Relaxed structures from a DFT study of interstitial H near the interface of amorphous SiO2 on amorphous InGaZnO4 (model 2)

They can include metastable forms and reference structures, such as a clean host or a free molecule. Learned potentials proposed many of the starting structures, and made any amorphous part.

A periodic cell (Ga20HIn20O150Si35Zn20, net moment 1 μB), relaxed in HSE06:
246
Lattice="11 0 0 0 11 0 0 0 26.7144" pbc="T T T"
O 6.937 1.397 0.133
In 8.342 5.678 0.066
O 3.514 9.037 0.132
In 10.977 9.023 0.072
Zn 9 1.132 0.207
O 7.209 3.89 0.548
Zn 10.701 3.492 0.619
O 6.717 6.855 0.74
Zn 5.864 0.09 0.939
O 6.797 9.424 0.908
O 9.731 10.536 0.981
Ga 2.529 10.511 1.101
Zn 2.663 7.548 1.227
O 9.76 7.839 1.342
O 9.489 2.377 1.749
Zn 2.329 2.552 1.731
O 3.97 6.243 1.706
O 4.216 0.007 1.796
O 1.445 9.161 1.804
O 0.977 4.051 2.027
O 9.053 5.31 2.066
O 1.621 0.84 2.15
Zn 10.707 6.532 2.344
In 8.493 9.221 2.267
Zn 10.545 0.732 2.431
In 7.896 3.409 2.604
In 5.735 6.634 2.593
O 1.497 6.817 2.932
O 3.504 3.329 2.977
In 2.855 5.251 3.198
O 6.596 2.007 3.395
O 7.464 7.625 3.449
Ga 4.551 10.253 3.475
O 8.918 10.805 3.533
O 6.759 5.057 3.646
Ga 1.626 8.572 3.63
O 3.522 8.748 3.718
In 0.08 3.606 3.832
Ga 8.492 5.968 3.811
O 6.348 10.184 3.767
Zn 4.796 2.39 4.025
O 0.149 1.629 4.227
Zn 1.902 0.805 4.262
Ga 7.351 0.656 4.43
O 9.151 4.036 4.383
O 4.445 6.25 4.412
O 10.073 6.682 4.413
O 3.85 0.611 4.508
O 0.913 9.991 4.61
Zn 10.074 0.082 5.14
O 1.539 4.637 5.086
Zn 6.88 8.669 5.112
Ga 5.735 5.134 5.331
Ga 3.708 7.706 5.444
O 1.778 7.762 5.537
O 8.618 1.331 5.649
O 4.558 3.652 5.592
O 5.023 8.995 5.959
Ga 2.764 3.615 6.135
In 0.234 6.323 6.125
O 6.639 6.708 6.136
O 8.313 9.545 6.093
O 6.164 0.941 6.252
O 2.337 1.81 6.271
In 9.026 3.232 6.405
O 7.044 4.207 6.402
In 4.311 0.04 6.518
Ga 1.092 9.464 6.456
O 10.99 10.954 6.908
O 3.951 6.67 7.013
O 9.551 5.285 7.093
Zn 7.857 0.366 7.287
Zn 6.159 2.673 7.269
Ga 7.744 5.774 7.313
O 2.692 9.869 7.261
Ga 0.874 1.473 7.395
O 10.861 2.998 7.421
O 10.871 8.305 7.44
Zn 5.545 7.724 7.486
Ga 9.048 8.817 7.571
O 2.805 4.1 7.899
O 8.039 2.257 8.126
O 1.062 6.076 8.177
Ga 2.965 5.942 8.347
O 8.235 7.366 8.34
O 4.392 0.611 8.594
Zn 0.029 4.461 8.7
O 8.357 10.09 8.774
Zn 3.314 2.468 8.853
O 5.413 3.047 9.01
O 5.421 8.755 9.028
O 1.631 1.408 9.073
O 7.183 5.247 9.056
Ga 0.651 7.787 9.222
In 3.536 9.696 9.169
O 2.564 7.731 9.549
Ga 8.581 2.683 9.805
O 4.207 5.778 9.755
Ga 8.711 6.164 9.805
Ga 5.653 4.639 9.9
O 0.471 9.531 10.039
Zn 9.8 10.525 10.024
O 9.909 1.463 10.176
O 9.444 4.365 10.162
O 10.34 7.023 10.252
In 7.003 8.95 10.307
In 5.269 1.355 10.412
Ga 0.644 1.914 10.506
O 0.946 3.765 10.744
O 3.675 2.647 10.828
O 7.347 2.158 11.11
Ga 3.713 7.056 11.102
O 3.442 10.511 11.066
O 7.902 7.128 11.171
O 6.075 10.647 11.286
O 8.695 9.708 11.522
Ga 2.604 3.871 11.586
O 5.936 4.755 11.742
In 1.531 10.039 11.746
O 5.305 7.88 11.812
Zn 10.505 4.613 11.931
O 0.872 1.038 12.086
O 3.05 5.6 12.173
In 9.692 7.912 12.256
O 2.692 8.178 12.309
In 7.636 0.389 12.399
Zn 6.943 3.378 12.689
In 6.725 6.452 12.743
In 4.35 9.598 12.751
O 10.822 6.247 12.855
Zn 1.615 6.737 13.072
O 2.433 3.4 13.344
O 0.224 9.078 13.266
O 6.175 1.789 13.461
O 8.109 4.719 13.548
O 10.317 3.398 13.633
In 4.221 4.43 13.836
O 8.172 7.601 13.839
O 2.377 10.438 13.803
O 8.895 0.641 13.902
In 0.94 2.031 13.888
O 5.5 10.451 14.194
O 5.355 6.274 14.327
Si 1.063 9.81 14.465
Si 9.18 4.064 14.6
Si 5.572 0.967 14.733
O 0.114 0.025 15.019
O 4.131 1.569 15.193
Si 9.476 10.935 15.192
O 2.027 6.385 15.265
Si 8.098 8.09 15.377
O 8.951 9.444 15.45
O 8.29 3.032 15.482
O 3.909 8.123 15.499
H 1.282 5.856 15.578
Si 5.254 7.212 15.642
O 1.617 2.429 15.731
O 1.353 8.859 15.738
O 9.896 4.999 15.762
O 6.521 8.182 15.782
O 6.561 1.129 16.02
Si 3.137 2.408 16.149
Si 2.456 7.766 16.106
O 3.838 3.947 16.194
O 9.146 0.771 16.524
Si 7.936 1.831 16.501
O 8.718 7.135 16.506
O 5.05 6.212 16.892
Si 9.37 5.796 17.087
Si 4.612 4.748 17.404
O 3.153 1.876 17.664
O 2.559 7.58 17.677
O 5.904 3.946 17.869
O 7.871 2.361 18.022
O 8.298 4.969 17.951
O 10.55 6.213 18.12
O 0.744 0.749 18.423
Si 7.366 3.794 18.535
O 3.617 4.872 18.647
Si 2.013 1.739 18.786
O 1.396 3.162 19.241
Si 2.57 7.93 19.258
O 9.873 9.752 19.26
O 2.989 9.457 19.52
Si 10.848 0.032 19.577
Si 10.839 6.543 19.695
O 1.113 7.523 19.788
O 2.879 1.081 19.989
O 7.331 3.835 20.141
O 3.63 7.04 20.062
Si 3.778 5.444 20.157
O 9.903 1.112 20.346
O 0.108 5.127 20.449
O 9.67 7.409 20.421
Si 1.239 3.972 20.634
Si 9.277 8.972 20.597
Si 2.546 10.617 20.567
O 5.229 5.216 20.747
O 0.95 10.512 20.658
O 2.626 4.723 21.018
O 7.687 9.036 20.953
Si 6.469 4.426 21.377
Si 9.38 0.572 21.789
O 0.951 2.862 21.77
O 9.804 9.96 21.828
O 7.762 0.519 21.896
O 3.183 10.501 22.013
O 7.329 5.455 22.24
Si 7.237 9.993 22.217
O 5.857 3.225 22.259
O 5.646 9.868 22.301
O 10.027 1.5 22.933
Si 4.412 10.598 23.03
Si 0.443 2.257 23.172
O 4.889 1.085 23.41
O 9.602 4.977 23.398
O 8.794 7.383 23.363
Si 8.24 5.86 23.508
Si 5.301 2.618 23.624
O 7.834 9.704 23.704
O 1.367 1.216 24.019
O 3.942 3.348 24.177
O 0.45 3.472 24.215
O 0.919 5.992 24.284
Si 8.858 8.637 24.384
O 3.92 9.887 24.377
Si 10.756 4.883 24.497
O 6.447 2.813 24.76
O 3.2 7.338 24.788
O 10.291 9.138 24.849
O 7.525 5.606 24.901
Si 2.043 6.367 25.384
Si 3.998 8.63 25.372
O 5.572 8.267 25.47
Si 1.194 1.266 25.647
Si 3.447 3.515 25.704
O 8.153 8.145 25.786
O 2.755 4.957 25.898
O 10.203 4.888 26.039
O 10.775 1.822 26.18
O 2.358 2.369 26.239
O 1.533 10.813 26.256
Si 6.336 2.861 26.378
O 1.3 7.138 26.589
Si 6.74 8.198 26.55
O 4.735 3.154 26.661

A periodic cell (Ga20HIn20O150Si35Zn20, charge -1), relaxed in HSE06:
246
Lattice="11 0 0 0 11 0 0 0 26.7144" pbc="T T T"
O 6.951 1.412 0.138
In 8.366 5.701 0.086
O 3.515 9.023 0.103
In 10.984 9.025 0.064
Zn 9.011 1.135 0.208
Zn 10.714 3.491 0.632
O 7.208 3.909 0.567
O 6.706 6.864 0.722
Zn 5.888 0.104 0.947
O 6.811 9.435 0.893
O 9.74 10.534 0.974
Ga 2.546 10.497 1.081
Zn 2.678 7.531 1.209
O 9.76 7.833 1.318
O 9.497 2.37 1.737
Zn 2.338 2.542 1.747
O 3.987 6.226 1.682
O 1.456 9.15 1.777
O 4.233 10.988 1.773
O 0.988 4.028 2.041
O 1.638 0.823 2.125
O 9.076 5.313 2.057
Zn 10.725 6.54 2.333
In 8.502 9.231 2.266
Zn 10.553 0.732 2.437
In 7.926 3.415 2.615
In 5.751 6.625 2.582
O 3.549 3.328 2.943
O 1.524 6.811 2.9
In 2.882 5.243 3.192
O 6.628 2.012 3.398
O 7.486 7.631 3.421
Ga 4.592 10.248 3.461
O 8.938 10.824 3.525
O 6.792 5.066 3.647
Ga 1.655 8.563 3.603
O 3.557 8.742 3.664
O 6.393 10.203 3.736
Ga 8.516 5.974 3.809
In 0.118 3.592 3.876
Zn 4.831 2.404 4.014
Zn 1.936 0.771 4.219
O 0.186 1.606 4.213
O 9.179 4.044 4.37
O 4.491 6.263 4.378
O 10.102 6.713 4.363
O 3.89 0.614 4.469
Ga 7.368 0.674 4.464
O 0.947 9.98 4.572
O 1.609 4.633 5.042
Zn 10.066 0.057 5.142
Zn 6.927 8.681 5.09
Ga 5.773 5.168 5.348
Ga 3.756 7.731 5.398
O 1.823 7.766 5.499
O 4.594 3.678 5.564
O 8.647 1.353 5.674
O 5.054 9.035 5.902
Ga 2.819 3.609 6.096
In 0.22 6.384 6.104
O 6.71 6.744 6.121
O 8.371 9.541 6.052
O 2.443 1.791 6.241
O 6.198 0.976 6.262
In 9.044 3.275 6.428
O 7.052 4.242 6.429
Ga 1.123 9.444 6.423
In 4.327 0.097 6.506
O 4.052 6.669 6.934
O 0.019 10.924 6.86
O 9.576 5.316 7.006
O 10.988 2.983 7.181
O 2.727 9.875 7.215
Zn 7.903 0.436 7.336
Ga 0.939 1.418 7.307
Zn 6.207 2.705 7.334
Ga 7.807 5.826 7.341
Zn 5.604 7.783 7.445
O 10.873 8.303 7.399
Ga 9.041 8.82 7.569
O 2.789 4.129 7.868
O 1.165 6.153 8.055
O 8.086 2.339 8.176
Ga 3.058 6.042 8.3
Zn 0.677 4.287 8.411
O 8.246 7.388 8.395
O 4.422 0.646 8.587
O 8.369 10.121 8.74
Zn 3.306 2.476 8.892
O 1.674 1.301 8.983
O 5.375 3.084 9.042
O 5.439 8.809 8.977
O 7.315 5.181 9.057
In 3.545 9.74 9.143
Ga 0.652 7.77 9.199
O 2.598 7.748 9.486
O 4.342 5.87 9.652
Ga 8.595 2.724 9.909
Ga 5.731 4.684 9.893
Ga 8.792 6.05 9.937
O 0.461 9.504 10.012
Zn 9.795 10.527 10.028
O 9.924 1.46 10.088
O 1.046 3.708 10.198
O 10.389 6.976 10.248
In 6.996 8.907 10.304
Ga 0.667 1.891 10.4
In 5.242 1.366 10.453
O 9.268 4.319 10.636
O 3.603 2.624 10.908
Ga 3.728 7.082 11.038
O 3.423 10.519 11.043
O 7.306 2.09 11.129
O 7.929 7.119 11.207
O 6.039 10.62 11.276
Ga 2.438 3.917 11.448
O 8.675 9.702 11.494
O 6.002 4.782 11.715
In 1.519 10.019 11.73
O 5.319 7.886 11.759
O 2.948 5.629 11.946
O 0.832 1.002 11.996
Zn 10.509 4.533 12.199
In 9.682 7.941 12.291
O 2.689 8.174 12.28
In 7.574 0.324 12.448
Zn 6.971 3.373 12.662
In 4.341 9.584 12.72
O 1.246 3.764 12.793
In 6.75 6.471 12.792
O 10.757 6.306 12.943
Zn 1.592 6.668 12.988
O 0.204 9.14 13.272
O 6.28 1.779 13.553
In 4.24 4.405 13.683
In 0.675 2.047 13.785
O 9.893 3.173 13.787
O 7.894 4.758 13.756
O 2.39 10.431 13.787
O 8.87 0.443 13.937
O 8.168 7.689 13.9
O 5.56 10.415 14.126
O 5.348 6.363 14.312
Si 1.076 9.832 14.468
Si 5.615 0.902 14.754
Si 8.928 4.005 14.764
O 0.126 0.044 15.064
O 4.17 1.483 15.182
O 1.77 2.647 15.349
O 2.057 6.39 15.262
Si 9.484 10.885 15.273
Si 8.096 8.087 15.466
H 1.347 5.812 15.564
O 3.918 8.152 15.576
O 7.995 3.069 15.704
Si 5.262 7.229 15.662
O 1.36 8.867 15.736
O 9.017 9.396 15.669
O 9.808 4.89 15.848
O 6.52 8.214 15.862
Si 3.169 2.421 16.024
O 6.541 0.944 16.105
Si 2.452 7.762 16.114
O 3.94 3.864 16.281
O 9.154 0.827 16.54
Si 7.84 1.755 16.619
O 8.629 7.032 16.561
O 5.08 6.191 16.895
Si 9.341 5.733 17.158
Si 4.652 4.734 17.434
O 2.929 1.785 17.483
O 2.512 7.561 17.696
O 5.932 3.975 17.998
O 8.375 4.862 18.104
O 10.543 6.218 18.141
O 7.775 2.234 18.163
O 0.631 0.739 18.404
Si 7.378 3.721 18.639
Si 1.919 1.72 18.704
O 3.62 4.877 18.655
O 1.352 3.151 19.205
Si 2.548 7.909 19.271
O 9.835 9.724 19.286
O 2.975 9.436 19.537
Si 10.795 0.016 19.587
Si 10.828 6.529 19.715
O 1.094 7.518 19.829
O 2.845 1.074 19.871
O 3.604 7.023 20.09
O 7.346 3.777 20.247
Si 3.77 5.426 20.166
O 9.856 1.093 20.365
O 0.102 5.108 20.462
O 9.654 7.383 20.455
Si 2.53 10.64 20.526
Si 1.227 3.942 20.614
Si 9.256 8.945 20.626
O 0.933 10.528 20.647
O 5.216 5.199 20.776
O 2.617 4.678 21.009
O 7.667 9.014 20.979
Si 6.445 4.407 21.425
O 0.938 2.818 21.743
Si 9.356 0.553 21.812
O 9.79 9.942 21.848
O 7.74 0.502 21.921
O 3.189 10.612 21.97
Si 7.211 9.977 22.232
O 5.818 3.2 22.288
O 7.286 5.447 22.293
O 5.618 9.862 22.297
O 10.017 1.481 22.947
Si 4.388 10.602 23.022
Si 0.44 2.238 23.16
O 9.594 4.973 23.401
O 8.79 7.378 23.365
O 4.905 1.053 23.489
Si 8.235 5.856 23.529
Si 5.292 2.6 23.663
O 7.81 9.69 23.717
O 1.368 1.205 24.012
O 3.929 3.329 24.197
O 0.452 3.465 24.187
O 0.925 5.977 24.273
O 3.852 9.831 24.317
Si 8.856 8.635 24.384
Si 10.758 4.87 24.491
O 6.448 2.833 24.779
O 3.227 7.289 24.787
O 10.289 9.142 24.838
O 7.539 5.611 24.931
Si 3.998 8.608 25.347
Si 2.045 6.346 25.381
O 5.584 8.299 25.444
Si 1.194 1.255 25.641
Si 3.442 3.499 25.724
O 8.159 8.143 25.786
O 2.736 4.934 25.912
O 10.216 4.874 26.034
O 10.778 1.821 26.168
O 2.36 2.346 26.242
O 1.533 10.799 26.241
Si 6.342 2.878 26.4
Si 6.741 8.209 26.54
O 1.304 7.134 26.57
O 4.735 3.15 26.675

A periodic cell (Ga20HIn20O150Si35Zn20, charge -1), relaxed in HSE06:
246
Lattice="11 0 0 0 11 0 0 0 26.7144" pbc="T T T"
O 6.934 1.387 0.136
In 8.342 5.668 0.058
O 3.519 9.036 0.146
In 10.978 9.033 0.08
Zn 9 1.135 0.21
O 7.209 3.882 0.538
Zn 10.702 3.495 0.624
O 6.716 6.847 0.731
O 6.812 9.423 0.903
Zn 5.877 0.087 0.977
O 9.733 10.544 0.983
Ga 2.531 10.516 1.115
Zn 2.661 7.549 1.234
O 9.762 7.852 1.345
O 9.483 2.38 1.735
Zn 2.329 2.551 1.747
O 3.977 6.24 1.687
O 4.218 0.011 1.807
O 1.435 9.168 1.802
O 0.981 4.05 2.026
O 9.059 5.311 2.045
O 1.625 0.843 2.156
Zn 10.711 6.543 2.343
In 8.497 9.232 2.282
Zn 10.544 0.744 2.442
In 7.898 3.41 2.608
In 5.738 6.636 2.585
O 1.511 6.825 2.912
O 3.528 3.339 2.955
In 2.865 5.254 3.191
O 6.596 2.011 3.398
O 7.472 7.629 3.437
Ga 4.556 10.26 3.492
O 8.918 10.829 3.53
O 6.765 5.064 3.63
Ga 1.618 8.581 3.631
O 3.518 8.756 3.693
O 6.36 10.197 3.75
In 0.088 3.624 3.843
Ga 8.504 5.968 3.8
Zn 4.796 2.397 4.033
O 0.143 1.643 4.214
Zn 1.902 0.825 4.301
O 9.151 4.043 4.363
O 4.455 6.261 4.384
O 10.093 6.688 4.375
O 3.861 0.619 4.525
Ga 7.351 0.671 4.457
O 0.914 10.007 4.607
Zn 10.065 0.08 5.148
O 1.552 4.657 5.069
Zn 6.899 8.674 5.109
Ga 5.736 5.146 5.324
Ga 3.71 7.719 5.413
O 1.779 7.775 5.515
O 4.548 3.672 5.581
O 8.637 1.361 5.658
O 5.029 9.007 5.917
Ga 2.76 3.635 6.14
In 0.234 6.344 6.129
O 6.635 6.733 6.114
O 8.355 9.55 6.053
O 6.195 0.948 6.24
O 2.304 1.84 6.235
In 9.04 3.268 6.421
O 7.044 4.222 6.373
In 4.354 0.03 6.53
Ga 1.101 9.485 6.456
O -0.001 10.976 6.903
O 9.549 5.324 6.993
O 3.949 6.67 6.959
O 2.709 9.884 7.243
Zn 7.897 0.414 7.314
Zn 6.178 2.693 7.267
Ga 7.772 5.818 7.273
Ga 0.869 1.501 7.396
O 10.874 3.039 7.442
O 10.886 8.323 7.426
Zn 5.526 7.728 7.478
Ga 9.057 8.843 7.562
O 2.788 4.115 7.905
O 8.048 2.297 8.135
O 1.069 6.085 8.172
Ga 2.978 5.971 8.325
O 8.255 7.39 8.325
O 4.396 0.648 8.582
O 8.381 10.123 8.748
Zn 0.168 4.422 8.805
Zn 3.321 2.488 8.873
O 5.451 8.857 8.944
O 5.399 3.075 8.983
O 7.257 5.237 8.983
O 1.636 1.415 9.063
Ga 0.66 7.806 9.221
In 3.536 9.735 9.17
O 2.579 7.759 9.5
O 4.313 5.875 9.635
Ga 8.58 2.718 9.83
Ga 5.706 4.685 9.824
Ga 8.73 6.171 9.806
O 0.496 9.552 10.028
Zn 9.808 10.52 10.027
O 9.898 1.468 10.177
O 9.461 4.38 10.18
O 10.355 7.04 10.245
In 6.968 8.935 10.329
In 5.289 1.382 10.42
Ga 0.644 1.889 10.51
O 0.945 3.743 10.703
O 3.672 2.639 10.845
Ga 3.724 7.07 11.037
O 7.329 2.172 11.109
O 3.44 10.534 11.062
O 7.923 7.135 11.174
O 6.082 10.659 11.284
O 8.699 9.709 11.505
Ga 2.606 3.877 11.608
O 6.088 4.804 11.598
O 5.329 7.918 11.686
In 1.541 10.027 11.767
Zn 10.513 4.602 11.957
O 2.953 5.641 11.959
O 0.856 1.019 12.088
In 9.688 7.905 12.281
O 2.723 8.191 12.294
In 7.679 0.415 12.365
In 6.707 6.446 12.74
In 4.372 9.579 12.72
Zn 6.778 3.403 12.757
O 10.834 6.246 12.859
Zn 1.659 6.694 13.037
O 0.221 9.075 13.279
O 2.299 3.488 13.351
O 6.215 1.679 13.465
O 10.25 3.369 13.624
O 8.053 4.722 13.591
O 2.37 10.431 13.812
O 8.896 0.595 13.917
In 0.913 2.047 13.884
In 4.339 4.217 13.913
O 8.157 7.628 13.855
O 5.301 6.537 14.234
O 5.444 10.378 14.238
Si 1.06 9.808 14.481
Si 9.126 4.037 14.605
Si 5.57 0.897 14.742
O 0.115 0.022 15.038
O 4.146 1.561 15.198
Si 9.483 10.915 15.214
O 2.079 6.425 15.252
Si 8.102 8.087 15.404
O 8.24 2.999 15.49
O 8.986 9.422 15.505
H 1.376 5.843 15.563
Si 5.253 7.291 15.634
O 3.917 8.229 15.645
O 1.609 2.35 15.744
O 9.88 4.933 15.78
O 1.339 8.868 15.768
O 6.554 8.205 15.891
O 6.551 1.058 16.04
Si 2.456 7.788 16.14
Si 3.123 2.345 16.176
O 3.76 3.889 16.288
O 9.144 0.763 16.542
Si 7.911 1.795 16.508
O 8.742 7.098 16.499
O 5.036 6.178 16.806
Si 9.369 5.758 17.087
Si 4.59 4.752 17.395
O 3.142 1.757 17.676
O 2.491 7.538 17.713
O 5.882 3.954 17.878
O 7.83 2.336 18.029
O 8.294 4.946 17.967
O 10.541 6.178 18.136
O 0.722 0.713 18.451
Si 7.342 3.779 18.529
O 3.627 4.916 18.665
Si 2.002 1.694 18.797
O 1.409 3.136 19.231
Si 2.527 7.911 19.281
O 9.855 9.716 19.285
O 2.942 9.444 19.53
Si 10.824 0 19.6
Si 10.816 6.511 19.706
O 1.076 7.506 19.836
O 2.848 1.061 20.03
O 7.306 3.824 20.139
O 3.592 7.048 20.113
Si 3.77 5.454 20.179
O 9.872 1.081 20.36
O 9.637 7.37 20.437
O 0.102 5.092 20.455
Si 1.242 3.944 20.625
Si 9.255 8.936 20.617
Si 2.514 10.592 20.593
O 0.918 10.494 20.698
O 5.218 5.237 20.785
O 2.624 4.698 21.023
O 7.665 9.011 20.973
Si 6.462 4.427 21.377
Si 9.364 0.545 21.807
O 0.945 2.828 21.758
O 7.746 0.499 21.92
O 9.777 9.93 21.85
O 3.162 10.459 22.034
O 7.343 5.447 22.232
Si 7.221 9.972 22.234
O 5.856 3.226 22.264
O 5.629 9.854 22.317
O 10.022 1.478 22.942
Si 4.395 10.589 23.04
Si 0.442 2.239 23.167
O 4.865 1.085 23.389
O 9.616 4.974 23.387
O 8.805 7.376 23.363
Si 8.251 5.851 23.501
Si 5.292 2.612 23.622
O 7.816 9.683 23.722
O 1.366 1.203 24.019
O 3.94 3.349 24.178
O 0.459 3.465 24.197
O 0.932 5.986 24.28
Si 8.86 8.628 24.389
O 3.92 9.897 24.402
Si 10.768 4.875 24.489
O 6.44 2.789 24.758
O 3.206 7.342 24.794
O 7.533 5.589 24.889
O 10.288 9.142 24.853
Si 2.048 6.368 25.387
Si 4.003 8.632 25.387
O 5.578 8.271 25.473
Si 1.195 1.264 25.648
Si 3.446 3.513 25.706
O 8.16 8.121 25.787
O 2.758 4.957 25.898
O 10.209 4.88 26.027
O 10.776 1.824 26.172
O 2.357 2.369 26.233
O 1.539 10.814 26.261
Si 6.334 2.849 26.378
O 1.3 7.141 26.585
Si 6.747 8.195 26.553
O 4.734 3.149 26.658

A periodic cell (Ga20In20O150Si35Zn20), relaxed in r2SCAN:
245
Lattice="11 0 0 0 11 0 0 0 26.7144" pbc="T T T"
O 6.975 1.416 0.146
In 8.387 5.752 0.085
O 3.509 9.022 0.145
In 10.981 9.002 0.062
Zn 9.014 1.127 0.229
O 7.237 3.918 0.527
Zn 10.713 3.484 0.61
O 6.696 6.878 0.736
O 6.788 9.455 0.9
Zn 5.889 0.146 0.991
O 9.733 10.514 0.988
Ga 2.532 10.489 1.102
Zn 2.648 7.531 1.234
O 9.717 7.777 1.289
Zn 2.341 2.518 1.719
O 3.944 6.21 1.681
O 4.216 0.016 1.791
O 9.525 2.377 1.781
O 1.427 9.144 1.808
O 1.005 4.041 2.009
O 9.063 5.296 2.089
O 1.612 0.817 2.153
In 8.475 9.199 2.263
Zn 10.551 0.696 2.442
Zn 10.688 6.528 2.353
In 7.878 3.405 2.579
In 5.706 6.629 2.585
O 1.472 6.802 2.934
O 3.523 3.296 2.953
In 2.823 5.212 3.18
O 6.586 1.966 3.35
O 7.453 7.61 3.45
Ga 4.548 10.23 3.461
O 8.922 10.789 3.534
O 6.735 5.035 3.634
Ga 1.612 8.557 3.634
O 3.517 8.723 3.7
O 6.349 10.158 3.749
In 0.043 3.579 3.789
Ga 8.473 5.952 3.831
Zn 4.801 2.363 4.011
O 0.145 1.608 4.242
Zn 1.902 0.8 4.261
Ga 7.344 0.637 4.425
O 9.128 4.038 4.396
O 4.42 6.226 4.408
O 10.05 6.707 4.419
O 3.843 0.596 4.484
O 0.9 9.983 4.61
Zn 10.068 0.065 5.144
O 1.525 4.611 5.067
Zn 6.867 8.65 5.108
Ga 5.712 5.111 5.322
Ga 3.701 7.685 5.447
O 1.775 7.747 5.536
O 8.614 1.316 5.642
O 4.548 3.613 5.585
O 5.013 8.983 5.956
Ga 2.747 3.587 6.122
In 0.229 6.303 6.113
O 6.632 6.701 6.114
O 8.29 9.541 6.091
O 6.158 0.935 6.222
O 2.344 1.769 6.272
In 9.016 3.217 6.406
O 7.023 4.194 6.398
In 4.285 0.045 6.503
Ga 1.07 9.45 6.455
O 10.965 10.94 6.923
O 3.96 6.643 7.022
O 9.533 5.278 7.114
Zn 7.841 0.359 7.281
Zn 6.132 2.657 7.255
Ga 7.716 5.764 7.313
O 2.672 9.854 7.252
Ga 0.871 1.454 7.404
O 10.871 2.991 7.407
O 10.849 8.288 7.431
Zn 5.552 7.717 7.481
Ga 9.03 8.808 7.568
O 2.788 4.083 7.884
O 8.024 2.242 8.123
O 1.048 6.065 8.171
O 8.184 7.371 8.347
Ga 2.952 5.92 8.351
O 4.403 0.589 8.575
Zn 10.98 4.475 8.661
Zn 3.32 2.471 8.85
O 8.352 10.096 8.775
O 5.384 3.034 8.99
O 5.398 8.705 9.045
O 1.647 1.401 9.078
O 7.169 5.214 9.058
Ga 0.641 7.784 9.214
In 3.521 9.683 9.161
O 2.553 7.717 9.536
Ga 8.581 2.67 9.802
O 4.141 5.719 9.803
Ga 8.692 6.144 9.806
Ga 5.631 4.615 9.907
O 0.479 9.542 10.02
Zn 9.814 10.546 10.007
O 9.473 4.354 10.14
O 9.941 1.479 10.161
O 10.31 7.034 10.226
In 7.018 8.921 10.285
In 5.257 1.312 10.414
Ga 0.675 1.965 10.507
O 3.667 2.607 10.831
O 1.025 3.784 10.823
O 3.475 10.563 11.046
O 7.334 2.127 11.09
Ga 3.677 7.054 11.117
O 7.862 7.096 11.168
O 6.079 10.596 11.3
O 8.714 9.712 11.512
Ga 2.725 3.887 11.644
O 5.888 4.712 11.739
In 1.549 10.086 11.723
Zn 10.564 4.649 11.9
O 5.282 7.835 11.855
O 0.895 1.073 12.087
O 2.964 5.658 12.226
In 9.644 7.919 12.234
O 2.687 8.239 12.266
In 7.62 0.372 12.426
Zn 6.91 3.363 12.66
In 4.382 9.617 12.744
O 10.761 6.273 12.843
In 6.671 6.387 12.759
Zn 1.451 7.014 13.156
O 0.286 9.039 13.285
O 2.592 3.383 13.416
O 6.173 1.808 13.473
O 8.069 4.711 13.516
O 10.332 3.441 13.597
O 8.978 0.704 13.838
O 8.15 7.556 13.82
O 2.429 10.465 13.784
In 0.944 2.075 13.876
In 3.457 5.048 14.249
O 5.595 10.444 14.179
O 5.271 6.189 14.401
Si 1.125 9.828 14.468
Si 9.164 4.075 14.562
Si 5.605 0.961 14.745
O 0.16 0.043 14.989
O 2.159 6.472 15.067
Si 9.517 10.963 15.134
O 4.149 1.504 15.223
Si 8.156 8.084 15.348
O 8.954 9.476 15.326
O 8.286 3.008 15.418
O 4.016 8.208 15.601
O 1.63 2.446 15.723
O 9.841 4.993 15.74
Si 5.289 7.208 15.698
O 1.423 8.885 15.739
O 6.591 8.12 15.794
O 6.592 1.123 16.037
Si 2.51 7.737 16.038
Si 3.157 2.385 16.125
O 3.872 3.957 16.143
O 9.184 0.77 16.485
Si 7.976 1.837 16.482
O 8.861 7.215 16.496
O 5.083 6.195 16.948
Si 9.386 5.811 17.069
Si 4.639 4.717 17.418
O 2.538 7.486 17.619
O 3.164 1.925 17.661
O 5.904 3.862 17.857
O 8.218 5.047 17.892
O 7.965 2.402 17.994
O 10.544 6.136 18.152
O 0.744 0.752 18.399
Si 7.389 3.811 18.51
O 3.619 4.805 18.641
Si 2.015 1.742 18.777
Si 2.564 7.888 19.186
O 1.391 3.155 19.252
O 9.862 9.745 19.252
O 2.98 9.425 19.448
Si 10.85 0.023 19.556
Si 10.843 6.516 19.708
O 1.116 7.502 19.768
O 2.889 1.052 19.959
O 3.636 7.013 20.003
O 7.361 3.846 20.12
Si 3.786 5.422 20.14
O 9.919 1.107 20.344
O 9.676 7.395 20.431
O 0.117 5.116 20.499
Si 2.554 10.576 20.519
Si 9.283 8.96 20.599
O 0.956 10.482 20.624
Si 1.25 3.959 20.652
O 5.248 5.21 20.716
O 2.646 4.707 21.025
O 7.691 9.024 20.96
Si 6.483 4.418 21.362
Si 9.388 0.563 21.787
O 0.98 2.833 21.781
O 9.816 9.951 21.829
O 7.765 0.513 21.887
O 3.19 10.453 21.969
O 5.857 3.215 22.239
O 7.331 5.441 22.248
Si 7.235 9.988 22.218
O 5.644 9.85 22.314
O 10.032 1.489 22.938
Si 4.394 10.582 23.016
Si 0.455 2.236 23.18
O 4.866 1.078 23.383
O 9.608 4.959 23.398
O 8.798 7.376 23.361
Si 8.247 5.85 23.515
Si 5.299 2.607 23.609
O 7.838 9.709 23.707
O 1.377 1.188 24.026
O 3.945 3.343 24.177
O 0.466 3.455 24.225
O 0.927 5.982 24.278
Si 8.861 8.637 24.379
O 3.876 9.888 24.369
Si 10.766 4.869 24.496
O 6.455 2.797 24.743
O 3.204 7.324 24.802
O 10.301 9.136 24.835
O 7.542 5.606 24.918
Si 2.043 6.35 25.392
O 5.57 8.298 25.448
Si 3.987 8.634 25.372
Si 1.199 1.24 25.653
Si 3.455 3.499 25.711
O 8.149 8.154 25.786
O 2.743 4.934 25.91
O 10.221 4.881 26.045
O 10.779 1.805 26.191
O 2.374 2.336 26.247
O 1.526 10.78 26.26
Si 6.362 2.879 26.365
Si 6.726 8.225 26.544
O 1.288 7.122 26.594
O 4.756 3.152 26.66
